Relaxed crystal structures

YNi3B (Pm-3m), relaxed in r2SCAN:
{"group": "Pm-3m", "cell": {"a": 3.991}, "sites": [["Y", "1a", 0, 0, 0], ["Ni", "3c", 0, 0.5, 0.5], ["B", "1b", 0.5, 0.5, 0.5]]}

ScNi3B (Pm-3m), relaxed in r2SCAN:
{"group": "Pm-3m", "cell": {"a": 3.88}, "sites": [["Sc", "1a", 0, 0, 0], ["Ni", "3c", 0, 0.5, 0.5], ["B", "1b", 0.5, 0.5, 0.5]]}

YCo3B (Pm-3m), relaxed in r2SCAN:
{"group": "Pm-3m", "cell": {"a": 3.957}, "sites": [["Y", "1a", 0, 0, 0], ["Co", "3c", 0, 0.5, 0.5], ["B", "1b", 0.5, 0.5, 0.5]]}

YCo3B (Pm-3m), no spin, relaxed in r2SCAN:
{"group": "Pm-3m", "cell": {"a": 3.924}, "sites": [["Y", "1a", 0, 0, 0], ["Co", "3c", 0, 0.5, 0.5], ["B", "1b", 0.5, 0.5, 0.5]]}

YNi3Be (Pm-3m), relaxed in r2SCAN:
{"group": "Pm-3m", "cell": {"a": 4.061}, "sites": [["Y", "1a", 0, 0, 0], ["Ni", "3c", 0, 0.5, 0.5], ["Be", "1b", 0.5, 0.5, 0.5]]}

ScNi3Be (Pm-3m), relaxed in r2SCAN:
{"group": "Pm-3m", "cell": {"a": 3.94}, "sites": [["Sc", "1a", 0, 0, 0], ["Ni", "3c", 0, 0.5, 0.5], ["Be", "1b", 0.5, 0.5, 0.5]]}

YCo3Si (P4mm), relaxed in r2SCAN:
{"group": "P4mm", "cell": {"a": 3.966, "c": 4.77}, "sites": [["Y", "1a", 0, 0, 0], ["Co", "1b", 0.5, 0.5, 0.2564], ["Co", "2c", 0.5, 0, 0.4962], ["Si", "1b", 0.5, 0.5, 0.7744]]}

YCo3Si (P4mm), no spin, relaxed in r2SCAN:
{"group": "P4mm", "cell": {"a": 3.835, "c": 4.797}, "sites": [["Y", "1a", 0, 0, 0], ["Co", "1b", 0.5, 0.5, 0.2094], ["Co", "2c", 0.5, 0, 0.4837], ["Si", "1b", 0.5, 0.5, 0.7447]]}
